Relaxed point defects in Te2SeO7 (Pmn21)

Each is one defect in a periodic cell, named by the atoms that it adds and removes. Nearby atoms may have rearranged, and its site needn't be the most stable one. Unless it was free, the lattice is the bulk crystal's, which may come from another functional.

Cu in place of one Te atom (CuO56Se8Te15, charge -4, atomic moments summing to 1 μB), loosely relaxed in r2SCAN+rVV10:
80
Lattice="8.5759 -7.3708 0 -8.5759 -7.3708 0 0 -7.3708 -9.5357" pbc="T T T"
O -4.352 -12.435 -9.467
Te 1.82 -13.507 -9.419
Cu -7.162 -13.588 -9.19
O 4.234 -12.132 -9.211
O 0.001 -13.974 -8.905
O 4.219 -17.161 -8.688
O -4.203 -16.826 -8.661
O 1.273 -19.04 -8.557
O 1.36 -11.583 -8.384
O -1.348 -11.537 -8.442
O -1.438 -19.021 -8.345
O 5.301 -14.28 -8.269
O -0.812 -7.149 -8.156
O -2.472 -14.105 -7.966
O 2.379 -14.141 -7.75
Se -0.007 -18.721 -7.556
O -6.228 -13.962 -7.549
Se -0.014 -11.336 -7.453
Te -2.425 -8.325 -7.407
O 0.029 -17.152 -7.068
Te -2.467 -15.928 -7.093
Te 2.537 -8.392 -7.146
Te 2.599 -16.037 -6.924
O 0.034 -9.825 -6.857
O -4.224 -15.443 -6.462
O 4.335 -15.635 -6.352
O -0.044 -12.509 -6.28
O 0.084 -4.971 -6.216
O 2.98 -10.622 -6.119
O 5.714 -10.514 -5.979
O -2.837 -10.728 -5.892
O -5.607 -10.631 -5.933
O -1.805 -7.769 -5.651
O -1.762 -15.252 -5.497
O 1.884 -15.357 -5.312
O 1.963 -8.007 -5.333
Se 4.29 -10.791 -5.143
Se -4.206 -10.829 -5.01
Te 1.844 -6.095 -4.761
Te -1.699 -6.008 -4.836
Te 1.782 -13.36 -4.647
Te -1.723 -13.337 -4.569
O 4.347 -12.32 -4.543
O -4.315 -12.351 -4.358
O 0.045 -6.536 -4.176
O 0.039 -13.953 -4.047
O 4.225 -9.668 -3.922
O 1.321 -11.518 -3.753
O -4.27 -9.685 -3.809
O -1.289 -4.119 -3.586
O 1.44 -4.122 -3.595
O -1.325 -11.668 -3.395
O -2.377 -6.715 -3.2
O -2.419 -14.189 -3.028
O 2.483 -13.902 -2.969
O 2.418 -6.701 -3.039
Se 0.084 -3.937 -2.658
O 0.008 -9.556 -2.581
Se 0.13 -11.238 -2.496
Te -2.497 -8.598 -2.476
Te 6.019 -8.753 -2.421
Te 2.48 -8.602 -2.392
Te -6.065 -8.381 -2.16
O 0.042 -2.437 -2.011
O 4.277 -8.176 -1.796
O -4.189 -8.01 -1.777
O 0.08 -5.128 -1.499
O 5.541 -10.626 -1.368
O 2.831 -10.582 -1.334
O -2.892 -10.464 -1.242
O -5.625 -10.39 -1.221
O 0.008 -13.423 -0.879
O 6.715 -8.197 -0.776
O -1.732 -7.942 -0.838
O 1.858 -7.999 -0.697
O -6.477 -7.826 -0.461
Se 4.183 -10.872 -0.387
Se -4.262 -10.632 -0.29
Te 6.871 -6.284 -0.097
Te -1.743 -6.103 -0.058

Mn in place of one Se atom (MnO56Se7Te16, charge +1), loosely relaxed in r2SCAN+rVV10:
80
Lattice="8.5759 -7.3708 0 -8.5759 -7.3708 0 0 -7.3708 -9.5357" pbc="T T T"
Te 6.802 -13.55 -9.525
Te -6.803 -13.549 -9.522
Te -1.764 -13.473 -9.508
Te 1.767 -13.475 -9.508
O -4.318 -12.272 -9.23
O 4.318 -12.273 -9.229
O -0.001 -21.367 -8.878
O 0.001 -13.979 -8.886
O -4.278 -16.956 -8.63
O 4.278 -16.955 -8.632
O -1.328 -18.845 -8.372
O 1.327 -18.847 -8.375
O -1.368 -11.572 -8.365
O 1.37 -11.573 -8.364
O -2.457 -14.13 -7.863
O 2.46 -14.133 -7.864
O -6.152 -14.135 -7.844
O 6.147 -14.137 -7.85
Mn 0 -18.664 -7.465
Se 0.001 -11.36 -7.43
Te -2.521 -15.985 -7.134
Te 2.523 -15.987 -7.131
Te -2.525 -8.652 -7.095
Te 2.528 -8.652 -7.092
O 0.002 -17.184 -6.858
O 0.002 -9.835 -6.832
O -4.276 -15.503 -6.5
O 4.279 -15.505 -6.499
O 0 -5.038 -6.299
O 0.001 -12.521 -6.241
O -2.939 -10.554 -5.985
O 2.941 -10.554 -5.985
O -5.676 -10.538 -6.016
O 5.679 -10.538 -6.021
O -1.828 -15.355 -5.481
O 1.831 -15.355 -5.479
O -1.883 -7.991 -5.436
O 1.888 -7.993 -5.432
Se -4.319 -10.771 -5.067
Se 4.324 -10.773 -5.071
Te -1.763 -13.487 -4.734
Te 1.765 -13.488 -4.733
Te -1.776 -6.117 -4.714
Te 1.78 -6.117 -4.713
O -4.337 -12.301 -4.488
O 4.34 -12.305 -4.496
O 0.001 -13.988 -4.106
O 0.002 -6.621 -4.132
O -4.31 -9.619 -3.869
O 4.315 -9.626 -3.869
O -1.37 -11.593 -3.577
O 1.37 -11.593 -3.579
O -1.362 -4.199 -3.621
O 1.366 -4.199 -3.62
O -2.45 -14.148 -3.088
O 2.45 -14.147 -3.085
O -2.448 -6.742 -3.071
O 2.451 -6.741 -3.069
Se 0.001 -11.361 -2.652
Se 0.001 -3.985 -2.675
Te -6.035 -8.651 -2.382
Te 6.037 -8.652 -2.385
Te -2.507 -8.636 -2.348
Te 2.509 -8.637 -2.35
O 0.001 -9.828 -2.079
O 0.001 -2.463 -2.083
O -4.283 -8.14 -1.745
O 4.285 -8.141 -1.748
O 0.001 -5.15 -1.492
O 0.001 -12.493 -1.426
O -5.638 -10.539 -1.221
O -2.896 -10.526 -1.211
O 2.898 -10.526 -1.213
O 5.64 -10.538 -1.221
O -6.717 -7.995 -0.71
O -1.836 -7.976 -0.705
O 1.837 -7.977 -0.707
O 6.722 -7.996 -0.714
Se -4.271 -10.748 -0.283
Se 4.272 -10.748 -0.284

Mn in place of one Se atom (MnO56Se7Te16, charge -1, atomic moments summing to 1.9 μB), loosely relaxed in r2SCAN+rVV10:
80
Lattice="8.5759 -7.3708 0 -8.5759 -7.3708 0 0 -7.3708 -9.5357" pbc="T T T"
Te -1.77 -13.503 -9.508
Te 1.769 -13.503 -9.506
Te -6.821 -13.354 -9.424
Te 6.825 -13.352 -9.422
O -4.297 -12.285 -9.215
O 4.301 -12.283 -9.215
O 0.002 -21.362 -8.901
O -0.001 -13.986 -8.886
O -4.25 -16.971 -8.65
O 4.254 -16.973 -8.648
O -1.369 -11.581 -8.384
O 1.368 -11.582 -8.384
O -1.379 -19.032 -8.331
O 1.384 -19.034 -8.334
O -2.434 -14.172 -7.865
O 2.43 -14.172 -7.862
O -6.121 -14.09 -7.804
O 6.124 -14.088 -7.803
Se 0 -11.359 -7.452
Mn 0.004 -18.777 -7.348
Te -2.529 -8.6 -7.16
Te 2.53 -8.601 -7.16
Te 2.495 -16.051 -7.105
Te -2.495 -16.049 -7.107
O 0 -9.829 -6.877
O 0.007 -17.233 -6.813
O -4.274 -15.518 -6.514
O 4.275 -15.518 -6.515
O 0 -12.509 -6.255
O 0.004 -5.262 -6.144
O -5.639 -10.559 -5.989
O 5.64 -10.557 -5.991
O -2.904 -10.53 -6.023
O 2.905 -10.531 -6.024
O -1.845 -15.373 -5.456
O 1.847 -15.376 -5.454
O -1.819 -7.982 -5.506
O 1.819 -7.982 -5.507
Se -4.254 -10.75 -5.064
Se 4.255 -10.751 -5.065
Te -1.717 -6.096 -4.797
Te 1.72 -6.097 -4.797
Te -1.772 -13.496 -4.729
Te 1.773 -13.497 -4.73
O -4.24 -12.272 -4.471
O 4.244 -12.274 -4.475
O 0 -13.986 -4.111
O 0.001 -6.648 -4.069
O -4.269 -9.587 -3.887
O 4.271 -9.59 -3.886
O -1.366 -11.564 -3.637
O 1.366 -11.565 -3.638
O -1.361 -4.196 -3.611
O 1.364 -4.197 -3.609
O -2.443 -14.111 -3.072
O 2.443 -14.112 -3.072
O -2.444 -6.758 -3.129
O 2.445 -6.761 -3.129
Se 0.001 -11.328 -2.703
Se 0.001 -3.983 -2.67
Te -2.506 -8.593 -2.401
Te 2.508 -8.595 -2.399
Te -6.059 -8.603 -2.288
Te 6.061 -8.602 -2.287
O 0.001 -9.783 -2.165
O 0.001 -2.466 -2.059
O -4.259 -8.121 -1.733
O 4.262 -8.121 -1.732
O 0.001 -12.437 -1.475
O 0 -5.144 -1.481
O -5.631 -10.553 -1.219
O -2.898 -10.566 -1.239
O 2.901 -10.566 -1.237
O 5.634 -10.552 -1.219
O -1.804 -7.98 -0.742
O 1.806 -7.981 -0.74
O -6.678 -7.966 -0.646
O 6.681 -7.964 -0.646
Se -4.255 -10.765 -0.298
Se 4.259 -10.767 -0.296

Mn in place of one Se atom (MnO56Se7Te16, charge -3, atomic moments summing to 1.9 μB), loosely relaxed in r2SCAN+rVV10:
80
Lattice="8.5759 -7.3708 0 -8.5759 -7.3708 0 0 -7.3708 -9.5357" pbc="T T T"
Te -1.777 -13.506 -9.521
Te 1.777 -13.51 -9.517
Te -7.005 -13.449 -9.521
Te 7.005 -13.446 -9.523
O -4.197 -12.259 -9.214
O 4.202 -12.256 -9.206
O -0.001 -13.994 -8.899
O -4.241 -16.94 -8.673
O 4.24 -16.945 -8.675
O -0.001 -6.77 -8.55
O -1.337 -19.052 -8.4
O 1.338 -19.054 -8.407
O -1.362 -11.589 -8.404
O 1.362 -11.591 -8.403
O -2.45 -14.166 -7.886
O 2.441 -14.17 -7.879
O -6.096 -14.127 -7.792
O 6.088 -14.126 -7.799
Se 0 -11.361 -7.46
Mn 0.003 -18.763 -7.385
Te 2.533 -8.552 -7.178
Te -2.534 -8.549 -7.185
Te -2.47 -16.007 -7.017
Te 2.469 -16.015 -7.014
O 0.01 -17.198 -6.872
O 0 -9.832 -6.895
O -4.271 -15.538 -6.464
O 4.273 -15.542 -6.465
O -0.001 -12.508 -6.265
O 0.006 -5.207 -6.123
O -5.67 -10.595 -5.97
O -2.933 -10.613 -6.007
O 2.938 -10.611 -6.007
O 5.674 -10.591 -5.972
O -1.812 -7.996 -5.491
O 1.818 -7.998 -5.482
O -1.858 -15.296 -5.403
O 1.863 -15.304 -5.397
Se -4.275 -10.792 -5.057
Se 4.282 -10.794 -5.059
Te -1.705 -6.104 -4.853
Te 1.707 -6.101 -4.851
Te -1.747 -13.324 -4.576
Te 1.748 -13.33 -4.577
O -4.291 -12.303 -4.421
O 4.297 -12.308 -4.43
O 0 -13.958 -4.061
O 0.001 -6.618 -4.091
O -4.294 -9.62 -3.888
O 4.298 -9.627 -3.885
O -1.34 -11.547 -3.573
O 1.344 -11.548 -3.578
O -1.367 -4.194 -3.631
O 1.366 -4.195 -3.634
O -2.424 -6.749 -3.155
O 2.422 -6.744 -3.148
O -2.428 -14.057 -2.969
O 2.427 -14.06 -2.967
O 0.002 -9.355 -2.937
Se 0.001 -3.992 -2.701
Se 0.005 -11.007 -2.576
Te -2.52 -8.575 -2.448
Te 2.521 -8.572 -2.449
Te -6.071 -8.606 -2.298
Te 6.073 -8.603 -2.3
O 0.003 -2.476 -2.091
O -4.278 -8.098 -1.745
O 4.28 -8.097 -1.746
O 0.002 -5.145 -1.505
O -5.622 -10.523 -1.263
O 5.627 -10.517 -1.263
O 0.001 -13.154 -1.209
O -2.903 -10.593 -1.237
O 2.908 -10.596 -1.244
O -1.793 -7.985 -0.784
O 1.795 -7.988 -0.782
O -6.757 -8.069 -0.644
O 6.758 -8.064 -0.646
Se -4.265 -10.755 -0.297
Se 4.267 -10.756 -0.302

Mn in place of one Se atom (MnO56Se7Te16, charge -2, atomic moments summing to 2.8 μB), loosely relaxed in r2SCAN+rVV10:
80
Lattice="8.5759 -7.3708 0 -8.5759 -7.3708 0 0 -7.3708 -9.5357" pbc="T T T"
Te -1.747 -13.528 -9.483
Te 6.819 -13.269 -9.372
Te -6.834 -13.282 -9.326
O 4.267 -12.341 -9.288
O -4.292 -12.272 -9.142
O -0.014 -21.33 -8.881
O 0.042 -13.985 -8.902
O -4.293 -17.052 -8.676
O 4.236 -16.95 -8.646
O -1.345 -11.593 -8.4
O 1.39 -11.582 -8.394
O -1.453 -18.99 -8.328
O 1.359 -19.049 -8.226
O 2.489 -14.169 -7.917
O -2.306 -14.203 -7.815
O -6.107 -14.081 -7.755
O 6.116 -14.061 -7.774
Se 0.02 -11.366 -7.462
Mn -0.07 -18.705 -7.259
Te -2.51 -8.584 -7.18
Te 2.583 -8.608 -7.153
Te -2.372 -16.15 -7.1
Te 2.514 -16.014 -7.122
O -0.348 -17.031 -6.927
O -0.002 -9.84 -6.887
O -4.26 -15.553 -6.497
O 4.286 -15.505 -6.523
O 0.019 -12.515 -6.268
O -2.899 -10.504 -6.051
O 0.014 -5.407 -6.127
O 2.923 -10.554 -6.014
O -5.627 -10.544 -6.005
O 5.671 -10.626 -5.945
O 1.861 -15.341 -5.474
O -1.776 -7.998 -5.529
O 1.78 -8.014 -5.513
O -1.849 -15.416 -5.419
Se -4.242 -10.73 -5.078
Se 4.266 -10.769 -5.044
Te 1.681 -6.126 -4.879
Te -1.669 -6.11 -4.834
Te -1.776 -13.539 -4.744
Te 1.781 -13.467 -4.712
O -4.205 -12.247 -4.482
O 4.216 -12.281 -4.426
O 0.006 -13.986 -4.108
O 0.011 -6.668 -4.021
O -4.268 -9.558 -3.911
O 4.285 -9.594 -3.879
O -1.369 -11.567 -3.659
O 1.359 -11.556 -3.638
O -1.352 -4.199 -3.611
O 1.358 -4.186 -3.641
O 2.459 -6.776 -3.17
O -2.442 -14.123 -3.076
O 2.442 -14.09 -3.057
O -2.437 -6.78 -3.147
Se -0.018 -11.302 -2.718
Se 0.016 -3.981 -2.681
Te -2.509 -8.584 -2.411
Te 2.514 -8.571 -2.44
Te -6.073 -8.58 -2.252
O -0.011 -9.742 -2.23
Te 6.069 -8.604 -2.247
O 0.006 -2.467 -2.057
O -4.258 -8.121 -1.718
O 4.256 -8.128 -1.726
O -0.008 -12.366 -1.456
O 0.018 -5.137 -1.486
O -5.652 -10.586 -1.28
O -2.923 -10.606 -1.274
O 2.889 -10.6 -1.209
O 5.62 -10.57 -1.194
O 1.798 -7.973 -0.775
O -1.794 -7.998 -0.738
O 6.663 -7.961 -0.616
O -6.67 -7.948 -0.615
Se -4.284 -10.806 -0.343
Se 4.244 -10.774 -0.273
Te 1.793 -6.126 -0.019

Mn in place of one Se atom (MnO56Se7Te16, atomic moments summing to 0.9 μB), loosely relaxed in r2SCAN+rVV10:
80
Lattice="8.5759 -7.3708 0 -8.5759 -7.3708 0 0 -7.3708 -9.5357" pbc="T T T"
Te -6.807 -13.462 -9.484
Te -1.767 -13.487 -9.506
Te 1.769 -13.487 -9.506
Te 6.808 -13.462 -9.486
O -4.318 -12.276 -9.218
O 4.32 -12.276 -9.217
O 0 -21.375 -8.907
O 0.001 -13.978 -8.882
O -4.261 -16.961 -8.64
O 4.263 -16.961 -8.639
O -1.346 -18.977 -8.366
O 1.347 -18.975 -8.369
O -1.369 -11.577 -8.374
O 1.369 -11.578 -8.374
O 2.447 -14.151 -7.862
O -2.448 -14.15 -7.864
O -6.139 -14.109 -7.828
O 6.139 -14.109 -7.83
Mn 0.001 -18.756 -7.427
Se 0 -11.358 -7.441
Te -2.512 -16.017 -7.116
Te 2.514 -16.017 -7.115
Te -2.52 -8.624 -7.13
Te 2.522 -8.624 -7.13
O 0.001 -9.827 -6.863
O 0.003 -17.275 -6.787
O -4.28 -15.507 -6.508
O 4.282 -15.507 -6.508
O 0 -12.506 -6.243
O 0.002 -5.163 -6.225
O -5.644 -10.548 -6.004
O -2.909 -10.534 -6.004
O 2.91 -10.534 -6.004
O 5.645 -10.549 -6.007
O -1.843 -15.363 -5.462
O 1.846 -15.364 -5.46
O -1.836 -7.981 -5.481
O 1.839 -7.982 -5.481
Se -4.274 -10.755 -5.065
Se 4.276 -10.758 -5.067
Te -1.752 -6.103 -4.759
Te 1.756 -6.103 -4.759
Te -1.767 -13.49 -4.725
Te 1.768 -13.491 -4.724
O -4.27 -12.28 -4.477
O 4.273 -12.284 -4.483
O 0.001 -13.989 -4.103
O 0.002 -6.621 -4.106
O -4.283 -9.597 -3.878
O 4.286 -9.602 -3.877
O -1.369 -11.576 -3.603
O 1.368 -11.576 -3.604
O -1.361 -4.193 -3.618
O 1.366 -4.194 -3.617
O -2.442 -14.13 -3.072
O 2.442 -14.129 -3.07
O -2.446 -6.75 -3.106
O 2.449 -6.751 -3.106
Se 0 -11.335 -2.676
Se 0.002 -3.982 -2.674
Te -2.501 -8.612 -2.377
Te 2.503 -8.613 -2.377
Te -6.041 -8.628 -2.329
Te 6.044 -8.627 -2.329
O 0.001 -9.791 -2.135
O 0.002 -2.462 -2.071
O -4.266 -8.128 -1.737
O 4.268 -8.129 -1.738
O 0.001 -5.145 -1.487
O 0.001 -12.44 -1.437
O -5.627 -10.549 -1.219
O -2.891 -10.543 -1.225
O 2.893 -10.542 -1.225
O 5.629 -10.549 -1.219
O -6.686 -7.984 -0.669
O -1.812 -7.974 -0.727
O 1.814 -7.975 -0.727
O 6.69 -7.985 -0.67
Se -4.255 -10.756 -0.289
Se 4.257 -10.756 -0.288

Co in place of one Te atom (CoO56Se8Te15, charge -1, atomic moments summing to 3.9 μB), loosely relaxed in r2SCAN+rVV10:
80
Lattice="8.5759 -7.3708 0 -8.5759 -7.3708 0 0 -7.3708 -9.5357" pbc="T T T"
Te 6.868 -13.565 -9.483
Te 1.753 -13.457 -9.517
O -4.789 -12.493 -9.463
Co -6.901 -13.452 -9.231
O 4.254 -12.196 -9.25
O -0.018 -13.954 -8.886
O -0.074 -21.436 -8.751
O 4.156 -17.239 -8.608
O -4.219 -16.883 -8.623
O 1.355 -19.001 -8.491
O -1.388 -18.975 -8.411
O -1.402 -11.573 -8.413
O 1.333 -11.569 -8.35
O -2.494 -14.144 -7.92
O 2.436 -14.145 -7.891
O 5.988 -14.12 -7.872
O -6.143 -14.023 -7.585
Se 0.015 -18.756 -7.528
Se -0.056 -11.348 -7.447
Te 2.476 -16.038 -7.164
Te -2.555 -8.603 -7.157
Te -2.485 -16.004 -7.119
Te 2.549 -8.457 -7.086
O 0.048 -17.209 -6.99
O -0.075 -9.824 -6.86
O 4.242 -15.543 -6.543
O -4.21 -15.492 -6.426
O 0.027 -5.088 -6.265
O -0.07 -12.503 -6.247
O 2.969 -10.563 -6.017
O -5.685 -10.536 -5.971
O 5.714 -10.515 -5.985
O -2.932 -10.523 -5.945
O -1.712 -15.342 -5.509
O 1.795 -15.343 -5.541
O -1.858 -7.961 -5.519
O 1.956 -7.999 -5.317
Se 4.319 -10.767 -5.086
Se -4.312 -10.721 -5.029
Te 1.814 -13.449 -4.85
Te -1.745 -6.086 -4.772
Te 1.809 -6.091 -4.723
Te -1.701 -13.538 -4.639
O 4.367 -12.31 -4.536
O -4.315 -12.229 -4.4
O 0.022 -6.594 -4.152
O 0.103 -13.993 -4.104
O 4.298 -9.649 -3.856
O -4.324 -9.535 -3.861
O 1.405 -11.586 -3.682
O -1.36 -4.176 -3.604
O 1.373 -4.146 -3.589
O -1.304 -11.732 -3.411
O 2.687 -14.057 -3.29
O -2.4 -6.768 -3.134
O -2.323 -14.298 -3.015
O 2.456 -6.671 -3.033
Se 0.004 -3.958 -2.663
Se 0.138 -11.456 -2.59
Te -2.47 -8.649 -2.4
Te 2.479 -8.592 -2.382
Te 6.014 -8.77 -2.254
Te -6 -8.389 -2.306
O 0.07 -9.91 -2.054
O -0.034 -2.452 -2.028
O 4.253 -8.167 -1.711
O -4.185 -8.062 -1.744
O -0.01 -5.144 -1.492
O 0.293 -12.594 -1.4
O -2.94 -10.493 -1.255
O 2.732 -10.477 -1.299
O 5.444 -10.773 -1.217
O -5.681 -10.362 -1.155
O -1.722 -7.985 -0.782
O -6.507 -7.491 -0.753
O 1.791 -7.946 -0.732
O 6.654 -8.13 -0.592
Se 4.027 -10.925 -0.344
Se -4.295 -10.666 -0.279
Te -1.777 -6.139 -0.012

Co in place of one Te atom (CoO56Se8Te15, charge +1, atomic moments summing to 1.9 μB), loosely relaxed in r2SCAN+rVV10:
80
Lattice="8.5759 -7.3708 0 -8.5759 -7.3708 0 0 -7.3708 -9.5357" pbc="T T T"
Te 6.935 -13.611 -9.469
Te 1.779 -13.428 -9.49
Co -6.889 -13.376 -9.31
O 4.305 -12.24 -9.235
O -0.011 -13.876 -8.857
O 0.045 -21.438 -8.732
O 1.378 -19.041 -8.52
O 4.109 -17.706 -8.52
O -4.309 -16.941 -8.545
O -1.37 -18.998 -8.446
O -1.325 -11.461 -8.413
O 1.421 -11.577 -8.281
O 2.434 -14.164 -7.874
O -6.164 -13.953 -7.911
O -2.522 -14.014 -7.947
O 6.193 -14.156 -7.81
Se 0.015 -18.773 -7.55
Se 0.008 -11.31 -7.428
Te 2.524 -16.063 -7.165
Te -2.512 -15.854 -7.207
O 0.095 -17.211 -7.076
Te -2.471 -8.678 -7.112
Te 2.545 -8.635 -7.102
O 0.093 -9.758 -6.873
O 4.31 -15.552 -6.622
O -4.286 -15.373 -6.544
O 0.048 -5.091 -6.278
O -0.084 -12.42 -6.193
O 2.915 -10.386 -6.07
O 5.668 -10.422 -6.076
O -5.646 -10.511 -5.931
O -2.883 -10.499 -5.855
O -1.779 -15.261 -5.562
O 1.861 -15.37 -5.533
O -1.821 -7.997 -5.471
O 1.861 -7.885 -5.519
Se 4.328 -10.655 -5.13
Se -4.291 -10.677 -4.964
Te 1.812 -13.478 -4.857
Te -1.728 -6.107 -4.765
Te 1.815 -6 -4.71
Te -1.684 -13.52 -4.574
O 4.255 -12.203 -4.639
O -4.305 -12.173 -4.31
O 0.113 -14.05 -4.11
O 0.044 -6.561 -4.129
O 4.278 -9.528 -3.923
O -4.316 -9.457 -3.827
O 1.407 -11.6 -3.644
O -1.372 -4.179 -3.635
O 1.368 -4.135 -3.61
O 2.688 -14.058 -3.275
O -1.252 -11.901 -3.124
O -2.424 -6.751 -3.129
O 2.5 -6.678 -3.082
O -2.31 -14.397 -2.997
Se -0.015 -3.935 -2.689
Se 0.237 -11.503 -2.46
Te 2.437 -8.573 -2.356
Te -2.499 -8.611 -2.339
Te 5.979 -8.802 -2.203
Te -6.007 -8.364 -2.249
O -0.056 -2.419 -2.088
O 0.08 -9.976 -1.91
O 4.216 -8.211 -1.651
O -4.204 -8.023 -1.653
O 0.004 -5.109 -1.505
O 0.515 -12.706 -1.309
O 5.278 -11.008 -1.303
O 2.611 -10.43 -1.28
O -2.926 -10.432 -1.155
O -5.681 -10.417 -1.142
O -1.719 -7.898 -0.749
O 1.73 -7.905 -0.738
O -6.708 -7.603 -0.692
O 6.629 -8.172 -0.539
Se 3.879 -11.093 -0.425
O -5.122 -5.36 -0.36
Se -4.31 -10.704 -0.254
Te -1.731 -6.035 -0.046

Co in place of one Te atom (CoO56Se8Te15, charge -3, atomic moments summing to 1.9 μB), loosely relaxed in r2SCAN+rVV10:
80
Lattice="8.5759 -7.3708 0 -8.5759 -7.3708 0 0 -7.3708 -9.5357" pbc="T T T"
Te 1.799 -13.488 -9.484
O -4.308 -12.359 -9.321
O 4.204 -12.178 -9.258
Co -7.409 -13.809 -9.111
O 0.001 -13.972 -8.913
O 4.231 -17.047 -8.68
O 1.251 -19.176 -8.608
O -4.181 -16.884 -8.632
O -1.429 -18.974 -8.424
O 1.362 -11.58 -8.388
O -1.357 -11.549 -8.438
O -0.431 -6.896 -8.331
O 5.658 -14.216 -8.07
O -2.464 -14.106 -7.955
O 2.429 -14.143 -7.834
Se -0.002 -18.745 -7.605
O -6.389 -14.068 -7.52
Se -0.014 -11.334 -7.465
Te -2.581 -8.513 -7.265
O 0.103 -17.157 -7.179
Te -2.466 -15.917 -7.078
Te 2.533 -8.492 -7.101
Te 2.492 -16.019 -7.004
O 0.013 -9.81 -6.891
O -4.235 -15.432 -6.476
O 4.272 -15.599 -6.405
O -0.035 -12.486 -6.271
O 0.036 -4.932 -6.223
O 3.006 -10.633 -6.065
O -5.657 -10.605 -5.973
O 5.739 -10.515 -5.985
O -2.906 -10.621 -5.915
O -1.812 -7.872 -5.624
O -1.782 -15.236 -5.47
O 1.837 -15.327 -5.397
O 1.991 -8.067 -5.291
Se 4.341 -10.798 -5.114
Se -4.282 -10.789 -5.021
Te -1.722 -6.057 -4.851
Te 1.82 -6.134 -4.792
Te 1.795 -13.313 -4.673
Te -1.703 -13.332 -4.544
O 4.39 -12.334 -4.53
O -4.324 -12.313 -4.392
O 0.03 -6.583 -4.22
O 0.069 -13.935 -4.058
O 4.288 -9.68 -3.891
O -4.34 -9.635 -3.832
O 1.359 -11.519 -3.73
O -1.326 -4.17 -3.612
O 1.41 -4.159 -3.622
O -1.291 -11.652 -3.381
O -2.382 -6.751 -3.207
O 2.4 -6.706 -3.055
O -2.363 -14.172 -2.979
O 2.549 -13.91 -3.034
Se 0.051 -3.965 -2.691
O 0.051 -9.539 -2.583
Se 0.156 -11.219 -2.481
Te -2.495 -8.623 -2.464
Te 6.042 -8.743 -2.373
Te 2.499 -8.599 -2.407
Te -6.055 -8.337 -2.163
O 0.003 -2.463 -2.046
O 4.292 -8.148 -1.789
O -4.188 -8.016 -1.776
O 0.048 -5.15 -1.522
O 2.852 -10.57 -1.274
O 5.563 -10.6 -1.313
O -2.937 -10.491 -1.275
O -5.667 -10.345 -1.175
O 0.061 -13.515 -1.03
O -1.742 -7.96 -0.831
O 6.698 -8.185 -0.69
O 1.853 -7.985 -0.725
O -6.347 -7.68 -0.447
Se 4.204 -10.832 -0.333
Se -4.284 -10.656 -0.29
Te 6.893 -6.256 -0.133
Te -1.752 -6.11 -0.056

Co in place of one Te atom (CoO56Se8Te15, charge -2, atomic moments summing to 2.8 μB), loosely relaxed in r2SCAN+rVV10:
80
Lattice="8.5759 -7.3708 0 -8.5759 -7.3708 0 0 -7.3708 -9.5357" pbc="T T T"
Te 6.88 -13.67 -9.467
Te 1.795 -13.463 -9.503
O 4.356 -12.292 -9.351
O -4.33 -12.347 -9.339
Co -7.196 -13.687 -9.244
O 0.013 -13.949 -8.902
O 4.259 -17.039 -8.652
O 1.273 -19.159 -8.559
O -4.192 -17.01 -8.621
O -1.436 -19.012 -8.35
O 1.372 -11.559 -8.394
O -1.351 -11.548 -8.4
O -0.304 -6.91 -8.375
O 5.71 -14.221 -8.03
O -2.444 -14.11 -7.921
O 2.457 -14.107 -7.852
O -6.249 -14.054 -7.735
Se 0.004 -18.767 -7.552
Se 0.009 -11.337 -7.446
Te -2.579 -8.606 -7.177
Te 2.52 -8.51 -7.186
O 0.094 -17.184 -7.128
Te -2.485 -15.944 -7.086
Te 2.47 -15.969 -7.041
O 0.018 -9.819 -6.853
O -4.272 -15.448 -6.531
O 4.26 -15.561 -6.426
O 0.002 -12.504 -6.265
O 0.041 -4.983 -6.194
O -5.693 -10.567 -5.985
O -2.949 -10.552 -5.966
O 2.952 -10.583 -6.044
O 5.692 -10.507 -5.978
O -1.845 -7.889 -5.566
O -1.823 -15.284 -5.46
O 1.801 -15.296 -5.431
O 1.891 -8.005 -5.441
Se 4.293 -10.751 -5.096
Se -4.322 -10.757 -5.042
Te 1.791 -6.116 -4.79
Te -1.744 -6.046 -4.799
Te -1.746 -13.348 -4.617
Te 1.763 -13.333 -4.611
O -4.314 -12.291 -4.453
O 4.342 -12.268 -4.471
O 0.011 -6.578 -4.175
O 0.013 -13.93 -4.032
O 4.259 -9.592 -3.904
O -4.342 -9.619 -3.845
O -1.357 -11.587 -3.575
O 1.328 -11.547 -3.61
O -1.334 -4.164 -3.623
O 1.403 -4.17 -3.616
O -2.416 -6.709 -3.154
O 2.422 -6.736 -3.101
O -2.418 -14.118 -3.009
O 2.502 -14.012 -2.999
Se 0.039 -3.959 -2.691
Se 0 -11.234 -2.521
O -0.014 -9.556 -2.535
Te 6.027 -8.676 -2.392
Te -2.486 -8.596 -2.43
Te 2.491 -8.62 -2.388
Te -6.041 -8.468 -2.17
O 0.004 -2.45 -2.068
O 4.276 -8.131 -1.763
O -4.202 -8.062 -1.723
O 0.033 -5.134 -1.513
O 5.567 -10.567 -1.311
O -2.844 -10.49 -1.265
O -5.587 -10.486 -1.227
O 2.849 -10.525 -1.239
O 0.444 -13.381 -1.031
O -1.741 -7.942 -0.798
O 6.73 -8.131 -0.714
O 1.837 -7.961 -0.725
O -6.485 -7.927 -0.446
Se 4.222 -10.808 -0.326
Se -4.207 -10.74 -0.322
Te -1.751 -6.089 -0.024
